Relaxed structures: I4/mmm VNi3(001) on P42/mmc PtS(101)

2 cells of VNi3(001) on 1 of PtS(101), with [100] along [010]; the film is strained by +1.0% and −0.2% in the plane and −0.3% along its normal. The learned potential PET-MAD placed the film on the substrate, for up to three pairs of terminations. DFT then relaxed up to 6 Å on each side of the interface, with the rest of the substrate held and the rest of the film rigid, and the same atoms of each slab alone.

The interface (24 Ni, 16 Pt, 16 S and 8 V atoms), relaxed in r2SCAN+rVV10:
64
Lattice="3.4764 0 0 0 7.0396 0 0 0 50.4" pbc="T T F"
S 3.476 3.448 6.894
Pt 1.737 2.14 7.685
Pt 0.002 5.553 7.702
S 0.001 0.762 8.35
S 0.002 5.122 9.905
Pt 0 0.27 10.624
Pt 1.74 3.781 10.619
S 0.002 2.452 11.381
S 0 6.826 12.886
Pt 0 1.975 13.642
Pt 1.738 5.495 13.642
S 0 4.164 14.398
S 0 1.503 15.909
Pt 1.738 0.172 16.665
Pt 0 3.692 16.665
S 0 5.881 17.421
S 0 3.22 18.932
Pt 1.738 1.889 19.688
Pt 0 5.409 19.688
S 0 0.558 20.444
S 0 4.937 21.955
Pt 0 0.086 22.711
Pt 1.738 3.606 22.711
S 0 2.275 23.467
S 3.47 6.629 24.978
Pt 3.47 1.809 25.735
Pt 1.732 5.286 25.742
S 3.469 3.972 26.562
S 3.459 1.168 27.917
Pt 3.461 3.451 28.938
Pt 1.72 1.178 29.448
S 3.457 5.579 29.652
V 1.718 6.22 31.124
Ni 3.458 0.98 31.268
V 1.718 2.761 31.274
Ni 3.456 4.356 31.365
Ni 1.719 0.931 32.974
Ni 3.457 6.232 33.011
Ni 3.457 2.681 33.066
Ni 1.718 4.476 33.083
V 3.457 0.929 34.804
Ni 1.718 2.686 34.798
V 3.456 4.467 34.807
Ni 1.718 6.237 34.79
Ni 1.718 0.94 36.567
Ni 3.457 2.699 36.569
Ni 1.718 4.459 36.567
Ni 3.457 6.219 36.569
Ni 3.457 0.94 38.34
V 1.718 2.699 38.34
Ni 3.457 4.459 38.34
V 1.718 6.219 38.34
Ni 1.719 0.939 40.091
Ni 3.457 2.699 40.087
Ni 1.719 4.459 40.091
Ni 3.457 6.219 40.087
V 3.458 0.94 41.878
Ni 1.718 2.7 41.871
V 3.458 4.46 41.878
Ni 1.718 6.219 41.871
Ni 1.72 0.94 43.514
Ni 3.458 2.699 43.518
Ni 1.72 4.46 43.514
Ni 3.458 6.219 43.518

The strained slab of I4/mmm VNi3(001) alone (24 Ni and 8 V atoms), relaxed in r2SCAN+rVV10:
32
Lattice="3.4764 0 0 0 7.0396 0 0 0 25.6" pbc="T T F"
Ni 3.455 0.933 6.728
V 1.714 2.693 6.655
Ni 3.455 4.454 6.727
V 1.714 6.212 6.655
Ni 1.716 0.933 8.422
Ni 3.454 2.693 8.415
Ni 1.716 4.453 8.421
Ni 3.454 6.213 8.416
V 3.454 0.933 10.22
Ni 1.716 2.694 10.198
V 3.454 4.453 10.22
Ni 1.716 6.213 10.198
Ni 1.716 0.933 11.967
Ni 3.454 2.693 11.97
Ni 1.716 4.453 11.967
Ni 3.454 6.213 11.97
Ni 3.454 0.933 13.74
V 1.716 2.693 13.74
Ni 3.454 4.453 13.74
V 1.716 6.213 13.74
Ni 1.716 0.933 15.491
Ni 3.455 2.693 15.487
Ni 1.716 4.452 15.491
Ni 3.455 6.213 15.487
V 3.455 0.934 17.278
Ni 1.715 2.693 17.271
V 3.455 4.454 17.278
Ni 1.715 6.213 17.271
Ni 1.718 0.934 18.914
Ni 3.455 2.693 18.918
Ni 1.718 4.454 18.914
Ni 3.455 6.213 18.918

The interface (24 Ni, 16 Pt, 16 S and 8 V atoms), relaxed in r2SCAN+rVV10:
64
Lattice="3.4764 0 0 0 7.0396 0 0 0 50.4" pbc="T T F"
S 3.476 3.448 6.985
Pt 1.737 2.14 7.776
Pt 0.002 5.553 7.792
S 0.001 0.762 8.44
S 0.002 5.122 9.995
Pt 0 0.27 10.714
Pt 1.74 3.781 10.71
S 0.002 2.452 11.471
S 0 6.826 12.977
Pt 0 1.975 13.733
Pt 1.738 5.495 13.733
S 0 4.164 14.488
S 0 1.503 16
Pt 1.738 0.172 16.756
Pt 0 3.692 16.756
S 0 5.881 17.511
S 0 3.22 19.023
Pt 1.738 1.889 19.779
Pt 0 5.409 19.779
S 0 0.558 20.534
S 0 4.937 22.046
Pt 0 0.086 22.801
Pt 1.738 3.606 22.801
S 0 2.275 23.557
S 3.46 6.659 25.075
Pt 3.445 1.817 25.821
Pt 1.722 5.336 25.869
S 3.464 3.991 26.627
S 3.357 1.289 28.041
Pt 1.605 6.93 28.652
Pt 3.464 3.386 28.968
S 3.39 5.618 29.463
Ni 0.464 1.147 31.117
Ni 2.179 2.871 31.135
Ni 0.45 4.57 31.232
Ni 2.208 6.375 31.165
V 2.216 1.122 32.849
Ni 0.474 2.847 32.85
Ni 0.482 6.406 32.843
V 2.212 4.613 32.926
Ni 0.471 1.104 34.64
Ni 2.214 2.855 34.65
Ni 0.476 4.625 34.646
Ni 2.212 6.392 34.639
Ni 2.21 1.103 36.414
V 0.472 2.863 36.414
Ni 2.21 4.623 36.414
V 0.472 6.383 36.414
Ni 0.472 1.103 38.187
Ni 2.21 2.863 38.185
Ni 0.472 4.623 38.187
Ni 2.21 6.383 38.185
V 2.208 1.104 39.932
Ni 0.473 2.865 39.948
V 2.208 4.624 39.932
Ni 0.473 6.385 39.948
Ni 0.472 1.103 41.721
Ni 2.21 2.863 41.728
Ni 0.472 4.623 41.721
Ni 2.21 6.383 41.728
Ni 2.21 1.105 43.429
Ni 2.21 4.624 43.429
V 0.473 2.865 43.474
V 0.473 6.385 43.474

The strained slab of I4/mmm VNi3(001) alone (24 Ni and 8 V atoms), relaxed in r2SCAN+rVV10:
32
Lattice="3.4764 0 0 0 7.0396 0 0 0 25.6" pbc="T T F"
Ni 0.476 1.124 6.674
Ni 2.215 2.884 6.674
Ni 0.476 4.644 6.674
Ni 2.215 6.404 6.674
V 2.214 1.125 8.328
Ni 0.476 2.884 8.293
V 2.214 4.644 8.328
Ni 0.476 6.404 8.293
Ni 0.476 1.125 10.099
Ni 2.214 2.884 10.113
Ni 0.476 4.644 10.099
Ni 2.214 6.404 10.113
Ni 2.214 1.124 11.859
V 0.476 2.884 11.859
Ni 2.214 4.644 11.859
V 0.476 6.404 11.859
Ni 0.476 1.124 13.631
Ni 2.214 2.884 13.629
Ni 0.476 4.644 13.631
Ni 2.214 6.404 13.629
V 2.212 1.125 15.376
Ni 0.477 2.886 15.392
V 2.212 4.645 15.376
Ni 0.477 6.406 15.392
Ni 0.476 1.125 17.166
Ni 2.214 2.884 17.172
Ni 0.476 4.644 17.166
Ni 2.214 6.404 17.172
Ni 2.214 1.126 18.873
V 0.477 2.886 18.918
Ni 2.214 4.645 18.873
V 0.477 6.406 18.918
